Relaxed structures from a DFT study of interstitial O at the coincidence interface of Al3Sc(111) with Ru(0001)

They can include metastable forms and reference structures, such as a clean host or a free molecule. Learned potentials proposed many of the starting structures, and made any amorphous part.

A slab (Al54ORu52Sc18), relaxed in r2SCAN with the first 25 atoms held:
125
Lattice="8.6688 5.0049 0 -8.6688 5.0049 0 0 0 33.41" pbc="T T F"
Ru -1.451 5.388 12.631
Ru 0.715 7.212 12.631
Ru -1.948 8.176 12.631
Ru -0.724 2.643 12.686
Ru -3.372 3.462 12.69
Ru 3.98 3.913 12.686
Ru -5.941 4.21 12.686
Ru 1.166 4.573 12.726
Ru 6.014 5.797 12.69
Ru -3.962 6.317 12.726
Ru 3.343 6.512 12.69
Ru 0.112 9.886 12.726
Ru 1.995 1.92 12.762
Al 3.46 2.649 14.802
Al -2.259 2.723 14.794
Al 0.631 2.825 14.802
Al 4.817 5.203 14.794
Al -6.775 5.292 14.802
Al 3.427 7.845 14.794
Al -0.731 5.261 14.937
Al -2.418 7.616 14.937
Al 0.465 7.899 14.937
Sc -3.725 5.145 14.993
Sc 7.647 5.262 14.993
Sc 2.063 5.365 14.993
Ru -1.111 1.146 6.503
Ru 3.547 2.308 6.501
Ru 0.882 3.063 6.5
Ru -1.789 3.835 6.504
Ru 5.547 4.231 6.504
Ru -4.45 4.615 6.504
Ru 2.883 4.992 6.503
Ru -7.11 5.383 6.5
Ru 0.206 5.763 6.499
Ru -2.447 6.548 6.5
Ru 4.885 6.921 6.504
Ru 2.225 7.691 6.505
Ru -0.441 8.453 6.5
Ru 1.996 1.917 8.514
Ru -0.673 2.674 8.517
Ru -3.346 3.463 8.523
Ru 3.986 3.849 8.519
Ru -5.995 4.233 8.517
Ru 1.317 4.597 8.515
Ru -1.354 5.377 8.507
Ru 6.005 5.769 8.523
Ru -4.012 6.169 8.516
Ru 3.328 6.528 8.523
Ru 0.674 7.295 8.507
Ru -2.001 8.094 8.507
Ru 0.014 9.999 8.514
Ru -1.085 1.122 10.612
Ru 3.532 2.323 10.616
Ru 0.874 3.05 10.616
Ru -1.797 3.832 10.608
Ru 5.547 4.247 10.609
Ru -4.445 4.656 10.613
Ru 2.841 4.984 10.613
Ru -7.094 5.39 10.616
Ru 0.192 5.745 10.581
Ru -2.46 6.573 10.581
Ru 4.883 6.925 10.595
Ru 2.233 7.689 10.608
Ru -0.419 8.456 10.58
Al 0.55 1.097 17.281
Al -3.778 3.567 17.306
Sc -0.881 3.572 17.295
Al 1.998 3.586 17.282
Sc 4.858 3.589 17.298
Al -5.236 6.094 17.282
Al -2.318 6.084 17.316
Al 0.549 6.119 17.318
Al 3.453 6.114 17.308
Al 6.306 6.099 17.309
Al -0.918 8.583 17.317
Sc 2.002 8.62 17.298
Sc 1.99 1.927 19.648
Al -0.901 1.928 19.669
Al -5.236 4.429 19.667
Al -2.329 4.42 19.679
Al 0.548 4.431 19.666
Al 3.435 4.429 19.667
Al 6.311 4.42 19.68
Al -3.79 6.93 19.665
Sc -0.897 6.933 19.67
Al 1.992 6.948 19.68
Sc 4.88 6.929 19.661
Al 0.542 9.436 19.664
Al -2.338 2.758 22.037
Al 0.545 2.764 22.03
Al 3.431 2.765 22.027
Al -6.684 5.267 22.028
Sc -3.783 5.262 22.027
Al -0.893 5.263 22.039
Sc 1.99 5.275 22.033
Al 4.875 5.259 22.047
Sc 7.76 5.261 22.031
Al -2.352 7.765 22.04
Al 0.548 7.774 22.047
Al 3.436 7.775 22.04
Al -5.241 6.104 24.336
Al 0.505 1.083 24.419
Al -3.774 3.636 24.43
Sc -0.889 3.593 24.38
Al 1.979 3.64 24.415
Sc 4.848 3.579 24.411
Al -2.369 6.07 24.437
Al 0.581 6.094 24.438
Al 3.412 6.116 24.433
Al 6.35 6.074 24.438
Al -0.923 8.617 24.431
Sc 1.993 8.638 24.411
Sc 2.05 1.904 26.74
Sc -0.885 6.915 26.717
Sc 4.91 6.944 26.715
Al 3.375 4.535 26.801
Al 0.429 9.447 26.798
Al -0.888 1.895 26.927
Al -5.131 4.338 26.945
Al -2.258 4.391 26.915
Al 0.587 4.449 26.93
Al 6.33 4.423 26.935
Al -3.648 6.903 26.949
Al 2.008 6.944 26.935
O -5.061 6.007 27.666

A slab (Al54ORu52Sc18), relaxed in r2SCAN with the first 25 atoms held:
125
Lattice="8.6688 5.0049 0 -8.6688 5.0049 0 0 0 33.41" pbc="T T F"
Ru -1.451 5.388 12.631
Ru 0.715 7.212 12.631
Ru -1.948 8.176 12.631
Ru -0.724 2.643 12.686
Ru -3.372 3.462 12.69
Ru 3.98 3.913 12.686
Ru -5.941 4.21 12.686
Ru 1.166 4.573 12.726
Ru 6.014 5.797 12.69
Ru -3.962 6.317 12.726
Ru 3.343 6.512 12.69
Ru 0.112 9.886 12.726
Ru 1.995 1.92 12.762
Al 3.46 2.649 14.802
Al -2.259 2.723 14.794
Al 0.631 2.825 14.802
Al 4.817 5.203 14.794
Al -6.775 5.292 14.802
Al 3.427 7.845 14.794
Al -0.731 5.261 14.937
Al -2.418 7.616 14.937
Al 0.465 7.899 14.937
Sc -3.725 5.145 14.993
Sc 7.647 5.262 14.993
Sc 2.063 5.365 14.993
O -3.344 3.453 5.433
Ru -1.679 3.857 6.44
Ru -4.524 4.7 6.439
Ru 4.849 6.815 6.443
Ru -1.059 1.075 6.513
Ru 3.579 2.266 6.495
Ru 0.826 3.061 6.494
Ru 5.52 4.252 6.498
Ru 2.902 5.041 6.499
Ru -7.075 5.397 6.495
Ru 0.209 5.72 6.494
Ru -2.42 6.626 6.51
Ru 2.137 7.681 6.514
Ru -0.443 8.458 6.502
Ru 1.997 1.926 8.515
Ru -0.682 2.672 8.507
Ru 3.98 3.848 8.521
Ru -5.99 4.244 8.506
Ru 1.321 4.591 8.517
Ru -1.346 5.37 8.496
Ru 5.995 5.767 8.513
Ru -4.01 6.16 8.505
Ru 3.331 6.536 8.513
Ru 0.653 7.287 8.518
Ru -1.998 8.114 8.519
Ru 0.03 9.988 8.526
Ru -3.347 3.464 8.559
Ru -1.087 1.122 10.623
Ru 3.535 2.325 10.613
Ru 0.873 3.048 10.613
Ru -1.798 3.835 10.607
Ru 5.545 4.252 10.609
Ru -4.446 4.657 10.612
Ru 2.841 4.987 10.61
Ru -7.088 5.389 10.617
Ru 0.189 5.74 10.582
Ru -2.461 6.572 10.589
Ru 4.885 6.924 10.593
Ru 2.236 7.691 10.616
Ru -0.416 8.455 10.591
Al 0.551 1.097 17.282
Al -3.779 3.568 17.308
Sc -0.882 3.572 17.297
Al 1.999 3.584 17.282
Sc 4.86 3.588 17.297
Al -5.237 6.093 17.284
Al -2.319 6.083 17.318
Al 0.549 6.117 17.318
Al 3.454 6.112 17.308
Al 6.306 6.099 17.309
Al -0.916 8.582 17.318
Sc 2.003 8.618 17.296
Al -0.896 1.929 19.671
Sc 1.993 1.925 19.65
Al -5.235 4.426 19.672
Al -2.332 4.421 19.681
Al 0.549 4.427 19.669
Al 3.439 4.425 19.672
Al 6.315 4.421 19.682
Al -3.788 6.93 19.669
Sc -0.897 6.93 19.667
Al 1.993 6.944 19.682
Sc 4.882 6.93 19.658
Al 0.546 9.434 19.669
Al -2.343 2.762 22.037
Al 0.547 2.762 22.032
Al 3.435 2.762 22.033
Al -6.679 5.265 22.035
Sc -3.79 5.266 22.041
Al -0.899 5.264 22.039
Sc 1.991 5.265 22.041
Al 4.879 5.264 22.039
Sc 7.77 5.266 22.041
Al -2.344 7.767 22.037
Al 0.547 7.768 22.036
Al 3.436 7.768 22.036
Al 0.519 1.081 24.439
Al -3.79 3.629 24.436
Sc -0.9 3.599 24.374
Al 1.988 3.629 24.435
Sc 4.877 3.599 24.374
Al -5.212 6.088 24.439
Al -2.371 6.086 24.441
Al 0.569 6.088 24.441
Al 3.408 6.087 24.44
Al 6.347 6.087 24.44
Al -0.901 8.636 24.437
Sc 1.988 8.605 24.374
Sc 1.987 1.937 26.722
Sc -0.903 6.942 26.724
Sc 4.876 6.942 26.723
Al -0.903 1.908 26.891
Al -5.213 4.453 26.892
Al -2.372 4.453 26.888
Al 0.566 4.454 26.893
Al 3.406 4.454 26.887
Al 6.344 4.453 26.893
Al -3.792 6.913 26.892
Al 1.987 6.914 26.893
Al 0.516 9.459 26.887
